Relaxed structures from a DFT study of the reaction CCHCHCCHC* → CHCCHCHC* + C* on Rh(111) precovered with 6.0 O per nm²

They can include metastable forms and reference structures, such as a clean host or a free molecule. Learned potentials proposed many of the starting structures, and made any amorphous part.

A slab (O6Rh64), relaxed in rev-vdW-DF2 with the first 32 atoms held:
70
Lattice="10.7803 0 0 -5.3901 9.336 0 0 0 25" pbc="T T F"
Rh 0 1.556 6
Rh 2.695 1.556 6
Rh 5.39 1.556 6
Rh 8.085 1.556 6
Rh -1.347 3.89 6
Rh 1.347 3.89 6
Rh 4.043 3.89 6
Rh 6.738 3.89 6
Rh -2.695 6.224 6
Rh 0 6.224 6
Rh 2.695 6.224 6
Rh 5.39 6.224 6
Rh -4.043 8.558 6
Rh -1.348 8.558 6
Rh 1.348 8.558 6
Rh 4.043 8.558 6
Rh 1.347 0.778 8.2
Rh 4.043 0.778 8.2
Rh 6.738 0.778 8.2
Rh 9.433 0.778 8.2
Rh 0 3.112 8.2
Rh 2.695 3.112 8.2
Rh 5.39 3.112 8.2
Rh 8.085 3.112 8.2
Rh -1.347 5.446 8.2
Rh 1.347 5.446 8.2
Rh 4.043 5.446 8.2
Rh 6.738 5.446 8.2
Rh -2.695 7.78 8.2
Rh 0 7.78 8.2
Rh 2.695 7.78 8.2
Rh 5.39 7.78 8.2
Rh 5.389 4.668 10.343
Rh 1.352 7.001 10.344
Rh 5.387 9.33 10.338
Rh 5.39 0.008 10.365
Rh -1.343 2.331 10.364
Rh 1.351 2.335 10.383
Rh 4.029 2.327 10.372
Rh 6.725 2.341 10.389
Rh -0.003 4.678 10.375
Rh 2.71 4.656 10.36
Rh 8.079 4.666 10.376
Rh -4.04 7.019 10.365
Rh -1.338 7.001 10.396
Rh 4.045 6.988 10.384
Rh -2.689 9.325 10.371
Rh 2.677 9.326 10.372
Rh 8.126 1.518 12.524
Rh -1.349 3.835 12.524
Rh 3.972 8.513 12.521
Rh -0.049 1.578 12.579
Rh 1.36 3.893 12.568
Rh 4.049 3.888 12.596
Rh -2.703 6.24 12.577
Rh 2.764 6.186 12.603
Rh 5.38 6.291 12.598
Rh -4.091 8.584 12.589
Rh 1.378 8.579 12.603
Rh 2.613 1.594 12.663
Rh 5.438 1.586 12.665
Rh 6.778 3.903 12.692
Rh -0.01 6.179 12.683
Rh -1.359 8.484 12.659
O 4.018 0.766 13.797
O 1.192 0.756 13.862
O 5.351 3.167 13.866
O 1.444 5.383 13.857
O 6.741 5.572 13.855
O 0.091 7.798 13.854
